Relaxed structures: C2/m CuAl(001) on I4/mcm Ni2B(101)

2 cells of CuAl(001) on 3 of Ni2B(101), with [010] along [1-1-1]; the film is strained by +2.8% and −4.2% in the plane and +0.8% along its normal. The learned potential PET-MAD placed the film on the substrate, for up to three pairs of terminations. DFT then relaxed up to 6 Å on each side of the interface, with the rest of the substrate held and the rest of the film rigid, and the same atoms of each slab alone.

The strained slab of C2/m CuAl(001) alone (30 Al and 30 Cu atoms), relaxed in r2SCAN+rVV10:
60
Lattice="4.0638 0 0 -0.8161 11.7508 0 0 0 28.8" pbc="T T F"
Al 3.268 4.168 6.731
Cu 1.157 5.556 6.733
Al 0.828 10.044 6.731
Cu 2.781 11.432 6.733
Al 1.495 1.042 6.876
Al 3.119 6.918 6.876
Cu 3.462 1.85 7.924
Cu 1.313 3.407 7.877
Cu 1.022 7.725 7.924
Cu 2.937 9.283 7.877
Al 1.168 5.657 9.228
Al 2.792 11.533 9.228
Al 3.336 3.672 9.468
Al 0.896 9.547 9.468
Al 1.418 1.716 9.706
Al 3.042 7.592 9.706
Cu 3.214 5.531 10.945
Cu 0.774 11.406 10.945
Cu 1.292 3.925 10.977
Cu 2.915 9.801 10.977
Al 3.574 0.356 12.247
Al 1.134 6.231 12.247
Cu 1.453 1.775 12.268
Al 3.396 3.194 12.29
Cu 3.076 7.651 12.268
Al 0.956 9.07 12.29
Cu 3.223 5.483 13.547
Cu 0.783 11.358 13.547
Cu 1.306 3.886 13.623
Cu 2.929 9.761 13.623
Al 1.461 1.818 14.873
Al 3.085 7.693 14.873
Al 1.178 5.728 15.095
Al 2.802 11.604 15.095
Al 3.335 3.767 15.319
Al 0.895 9.643 15.319
Cu 1.573 0.1 16.644
Cu 3.491 1.698 16.565
Cu 3.197 5.975 16.644
Cu 1.051 7.573 16.565
Al 1.411 2.397 17.894
Cu 3.357 3.814 17.903
Al 1.228 5.239 17.944
Al 3.035 8.272 17.894
Cu 0.917 9.689 17.903
Al 2.852 11.115 17.944
Cu 1.588 0.076 19.188
Cu 3.502 1.69 19.189
Cu 3.212 5.951 19.188
Cu 1.062 7.565 19.189
Al 3.341 3.918 20.517
Al 0.901 9.793 20.517
Al 1.473 1.74 20.854
Al 1.164 5.792 20.914
Al 3.097 7.616 20.854
Al 2.788 11.667 20.914
Cu 1.362 3.725 22.049
Cu 2.986 9.601 22.049
Cu 3.48 2.114 22.095
Cu 1.04 7.989 22.095

The interface (30 Al, 21 B, 30 Cu and 42 Ni atoms), relaxed in r2SCAN+rVV10:
123
Lattice="4.0638 0 0 -0.8161 11.7508 0 0 0 40.32" pbc="T T F"
Ni 1.99 3.551 6.845
Ni 3.072 7.468 6.845
Ni 0.091 11.385 6.845
B 1.901 1.458 7.088
B 2.984 5.375 7.088
B 0.002 9.292 7.088
Ni -0.089 1.906 7.242
Ni 0.993 5.823 7.242
Ni 2.076 9.74 7.242
Ni 2.856 0.1 8.315
Ni -0.126 4.017 8.315
Ni 0.957 7.934 8.315
B 0.813 0.631 8.579
B 1.895 4.548 8.579
B 2.978 8.464 8.579
Ni 1.853 2.434 8.907
Ni 2.936 6.351 8.907
Ni -0.046 10.268 8.907
Ni 3.853 1.886 9.957
Ni 0.872 5.803 9.957
Ni 1.954 9.72 9.957
B 0.812 3.714 10.197
B 1.895 7.631 10.197
B 2.978 11.548 10.197
Ni 1.766 0.294 10.459
Ni 2.849 4.211 10.459
Ni -0.132 8.128 10.459
Ni 1.757 2.379 11.54
Ni 2.84 6.296 11.54
Ni -0.142 10.213 11.54
B 3.789 2.884 11.801
B 0.808 6.801 11.801
B 1.89 10.718 11.801
Ni 3.735 0.791 12.061
Ni 0.753 4.708 12.061
Ni 1.836 8.625 12.061
Ni 1.675 0.23 13.119
Ni 2.762 4.162 13.147
Ni -0.22 8.056 13.152
B 2.7 2.079 13.38
B -0.264 5.967 13.398
B 0.805 9.882 13.375
Ni 0.681 2.591 13.653
Ni 1.77 6.455 13.672
Ni 2.835 10.354 13.664
Ni 3.642 0.726 14.639
Ni 0.653 4.644 14.787
Ni 1.701 8.54 14.751
B 1.597 1.249 14.969
B 2.709 5.133 15.059
B -0.3 9.032 15.068
Ni 0.768 10.849 15.218
Ni 2.673 3.066 15.264
Ni -0.289 6.931 15.271
B 0.535 0.424 16.372
Ni 0.62 2.545 16.355
Ni 1.754 6.348 16.425
B 2.726 8.227 16.426
Ni 2.805 10.25 16.429
B 1.653 4.331 16.562
Ni 2.591 0.927 16.733
Ni 3.698 4.845 17.001
Ni 0.677 8.527 17.011
Cu 0.763 10.806 17.678
Cu 2.485 2.929 18.003
Cu 0.395 1.238 18.292
Cu 2.709 7.683 18.371
Al 0.605 6.439 18.559
Al 0.431 3.631 19.156
Al 2.377 0.6 19.42
Cu 2.557 5.145 19.36
Al 1.442 9.378 19.453
Cu -0.596 10.845 19.603
Cu 2.336 2.925 20.61
Cu 1.764 7.1 20.669
Cu -0.471 8.71 20.727
Cu 0.296 1.309 20.753
Al 1.969 4.921 21.93
Al -0.475 10.759 22.038
Al -0.217 6.815 22.1
Al 2.29 1.05 22.183
Al 0.137 3.04 22.41
Al 1.622 8.851 22.402
Cu -0.059 5.054 23.645
Cu 1.565 10.929 23.645
Cu 0.235 0.777 23.723
Cu 1.859 6.652 23.723
Al 2.209 1.525 25.023
Cu 0.089 2.944 25.001
Al 2.031 4.364 24.979
Al -0.231 7.4 25.023
Cu 1.712 8.819 25.001
Al -0.409 10.239 24.979
Cu -0.058 5.112 26.28
Cu 1.566 10.987 26.28
Cu 0.236 0.833 26.356
Cu 1.859 6.709 26.356
Al 0.08 2.901 27.605
Al 1.704 8.777 27.605
Al 1.987 4.866 27.828
Al -0.453 10.742 27.828
Al 2.27 0.952 28.051
Al -0.17 6.827 28.051
Cu 2.101 3.017 29.295
Cu -0.046 4.622 29.328
Cu -0.339 8.892 29.295
Cu 1.578 10.498 29.328
Cu 2.239 0.889 30.594
Al 0.125 2.324 30.631
Cu -0.201 6.765 30.594
Al 1.749 8.199 30.631
Al 1.919 5.336 30.664
Al -0.521 11.211 30.664
Cu 2.107 3.034 31.938
Cu -0.333 8.909 31.938
Cu -0.066 4.635 31.976
Cu 1.557 10.51 31.976
Al 2.232 0.902 33.187
Al -0.208 6.777 33.187
Al 0.115 2.731 33.558
Al 1.927 4.919 33.564
Al 1.738 8.607 33.558
Al -0.513 10.794 33.564

The strained slab of C2/m CuAl(001) alone (30 Al and 30 Cu atoms), relaxed in r2SCAN+rVV10:
60
Lattice="4.0638 0 0 -0.8161 11.7508 0 0 0 28.8" pbc="T T F"
Cu 0.196 1.359 6.697
Cu 2.156 2.72 6.72
Cu 1.82 7.234 6.697
Cu -0.284 8.595 6.72
Al 2.295 0.486 7.769
Al 0.055 3.563 7.812
Al -0.145 6.361 7.769
Al 1.679 9.438 7.811
Cu 1.988 4.97 7.949
Cu -0.452 10.846 7.949
Cu 0.194 1.223 9.234
Cu 1.818 7.099 9.234
Cu 2.136 2.85 9.257
Cu -0.304 8.725 9.257
Al 1.975 4.888 10.508
Al -0.465 10.764 10.508
Al 2.242 0.96 10.669
Al -0.198 6.835 10.669
Al 0.078 2.99 10.908
Al 1.702 8.866 10.908
Cu 0.224 0.749 12.244
Cu -0.07 5.027 12.165
Cu 1.848 6.625 12.244
Cu 1.554 10.902 12.165
Al 2.198 1.498 13.543
Cu 0.078 2.917 13.521
Al 2.02 4.336 13.499
Al -0.242 7.373 13.543
Cu 1.701 8.792 13.521
Al -0.42 10.212 13.499
Cu -0.069 5.084 14.8
Cu 1.555 10.96 14.8
Cu 0.225 0.806 14.876
Cu 1.849 6.681 14.876
Al 0.069 2.874 16.125
Al 1.693 8.75 16.125
Al 1.976 4.839 16.348
Al -0.464 10.714 16.348
Al 2.259 0.925 16.571
Al -0.181 6.8 16.571
Cu 2.09 2.989 17.815
Cu -0.057 4.595 17.848
Cu -0.35 8.865 17.815
Cu 1.567 10.47 17.848
Cu 2.228 0.862 19.114
Cu -0.211 6.737 19.114
Al 0.114 2.296 19.151
Al 1.908 5.309 19.185
Al 1.738 8.172 19.151
Al -0.532 11.184 19.185
Cu 2.096 3.006 20.459
Cu -0.077 4.607 20.497
Cu -0.344 8.882 20.459
Cu 1.547 10.483 20.497
Al 2.221 0.875 21.707
Al -0.218 6.75 21.707
Al 0.104 2.704 22.078
Al 1.916 4.892 22.084
Al 1.728 8.579 22.078
Al -0.524 10.767 22.084

The interface (30 Al, 21 B, 30 Cu and 42 Ni atoms), relaxed in r2SCAN+rVV10:
123
Lattice="4.0638 0 0 -0.8161 11.7508 0 0 0 40.32" pbc="T T F"
Ni 1.99 3.551 6.886
Ni 3.072 7.468 6.886
Ni 0.091 11.385 6.886
B 1.901 1.458 7.128
B 2.984 5.375 7.128
B 0.002 9.292 7.128
Ni -0.089 1.906 7.283
Ni 0.993 5.823 7.283
Ni 2.076 9.74 7.283
Ni 2.856 0.1 8.356
Ni -0.126 4.017 8.356
Ni 0.957 7.934 8.356
B 0.813 0.631 8.62
B 1.895 4.548 8.62
B 2.978 8.464 8.62
Ni 1.853 2.434 8.948
Ni 2.936 6.351 8.948
Ni -0.046 10.268 8.948
Ni 3.853 1.886 9.998
Ni 0.872 5.803 9.998
Ni 1.954 9.72 9.998
B 0.812 3.714 10.238
B 1.895 7.631 10.238
B 2.978 11.548 10.238
Ni 1.766 0.294 10.5
Ni 2.849 4.211 10.5
Ni -0.132 8.128 10.5
Ni 1.757 2.379 11.581
Ni 2.84 6.296 11.581
Ni -0.142 10.213 11.581
B 3.789 2.884 11.841
B 0.808 6.801 11.841
B 1.89 10.718 11.841
Ni 3.735 0.791 12.102
Ni 0.753 4.708 12.102
Ni 1.836 8.625 12.102
Ni 1.674 0.223 13.17
Ni 2.76 4.154 13.186
Ni -0.212 8.066 13.185
B 2.691 2.069 13.42
B -0.271 5.974 13.431
B 0.819 9.884 13.43
Ni 0.67 2.565 13.7
Ni 1.762 6.46 13.704
Ni 2.858 10.375 13.703
Ni 3.613 0.721 14.714
Ni 0.633 4.641 14.787
Ni 1.761 8.548 14.772
B 1.616 1.238 15.031
B 2.68 5.128 15.091
B -0.248 9.077 15.09
Ni 2.647 3.046 15.306
Ni -0.302 6.964 15.294
Ni 0.829 10.847 15.292
B 0.581 0.427 16.36
Ni 0.598 2.468 16.437
Ni 1.699 6.376 16.387
B 2.801 8.299 16.494
Ni 2.875 10.36 16.506
B 1.606 4.285 16.559
Ni 2.538 0.924 16.893
Ni 3.631 4.705 16.957
Ni 0.846 8.768 16.987
Cu 3.513 6.895 17.88
Cu 0.418 0.734 18.325
Cu 1.623 5.155 18.504
Cu 1.346 10.757 18.535
Al 3.275 9.252 18.64
Al 0.261 3.189 18.744
Al 1.316 7.503 19.179
Al 2.459 1.404 19.392
Al 3.587 5.573 19.927
Al 3.233 11.202 20.307
Cu 2.655 3.461 20.732
Cu 0.884 9.458 20.711
Cu 0.678 1.869 20.91
Cu 2.928 7.909 20.941
Al 0.773 4.103 22.214
Al 0.784 7.06 22.155
Al 2.98 1.167 22.329
Cu 2.811 5.557 22.285
Cu 0.331 11.414 22.398
Al 2.472 9.971 22.476
Cu 0.992 1.777 23.65
Cu 2.909 3.374 23.574
Cu 2.615 7.652 23.65
Cu 0.469 9.25 23.574
Al 2.771 5.584 24.899
Al 0.331 11.46 24.899
Al 0.864 3.619 25.122
Al 2.488 9.495 25.122
Al 3.021 1.659 25.345
Al 0.581 7.534 25.345
Cu 0.737 5.464 26.592
Cu 2.361 11.34 26.592
Cu 2.883 3.866 26.67
Cu 0.443 9.742 26.67
Al 1.087 0.279 27.926
Cu 3.029 1.699 27.948
Al 2.71 6.155 27.926
Cu 0.589 7.574 27.948
Al 0.909 3.118 27.97
Al 2.532 8.993 27.97
Cu 0.741 5.42 29.234
Cu 2.365 11.295 29.234
Cu 2.89 3.821 29.265
Cu 0.45 9.696 29.265
Al 3.059 1.754 30.502
Al 0.619 7.629 30.502
Al 2.766 5.68 30.738
Al 0.326 11.555 30.738
Al 0.863 3.699 30.985
Al 2.487 9.574 30.985
Cu 3.177 0.071 32.323
Cu 1.031 1.619 32.278
Cu 0.737 5.947 32.323
Cu 2.655 7.494 32.278
Al 3.003 2.408 33.377
Al 0.563 8.284 33.377
Cu 0.9 3.786 33.501
Al 2.848 5.187 33.508
Cu 2.524 9.662 33.501
Al 0.408 11.062 33.508

The strained slab of C2/m CuAl(001) alone (30 Al and 30 Cu atoms), relaxed in r2SCAN+rVV10:
60
Lattice="4.0638 0 0 -0.8161 11.7508 0 0 0 30.24" pbc="T T F"
Al 0.052 10.038 7.149
Cu 1.042 1.17 7.684
Cu 2.159 11.36 7.769
Cu 1.715 6.327 8.472
Cu -0.124 7.805 8.452
Al 1.225 3.644 8.72
Al 1.996 9.099 8.657
Al 3.111 1.771 8.83
Al 3.67 5.555 9.521
Al 0.164 11.332 9.489
Cu 1.054 1.833 10.576
Cu 3.011 3.397 10.551
Cu 2.529 7.622 10.576
Cu 0.393 9.162 10.572
Al 3.102 1.073 11.832
Al 0.87 4.091 11.822
Al 2.41 9.959 11.762
Cu 2.782 5.518 11.909
Al 0.626 6.961 11.922
Cu 0.311 11.39 11.935
Cu 2.92 3.369 13.142
Cu 0.48 9.245 13.142
Cu 1.003 1.772 13.217
Cu 2.627 7.647 13.217
Al 2.782 5.579 14.467
Al 0.342 11.455 14.467
Al 0.876 3.614 14.69
Al 2.499 9.49 14.69
Al 3.032 1.653 14.913
Al 0.592 7.529 14.913
Cu 2.894 3.861 16.238
Cu 0.748 5.459 16.16
Cu 0.454 9.736 16.238
Cu 2.372 11.335 16.16
Al 1.098 0.274 17.494
Cu 3.041 1.694 17.516
Al 0.92 3.113 17.538
Al 2.722 6.15 17.494
Cu 0.601 7.569 17.516
Al 2.544 8.988 17.538
Cu 2.901 3.816 18.833
Cu 0.753 5.415 18.801
Cu 0.461 9.691 18.833
Cu 2.377 11.29 18.801
Al 3.071 1.749 20.07
Al 0.631 7.624 20.07
Al 2.777 5.675 20.305
Al 0.337 11.55 20.305
Al 0.874 3.693 20.553
Al 2.498 9.569 20.553
Cu 1.042 1.614 21.846
Cu 2.666 7.489 21.846
Cu 3.189 0.066 21.891
Cu 0.749 5.941 21.891
Al 3.014 2.403 22.945
Al 0.574 8.279 22.945
Cu 0.912 3.781 23.069
Al 2.86 5.182 23.076
Cu 2.535 9.657 23.069
Al 0.42 11.057 23.076
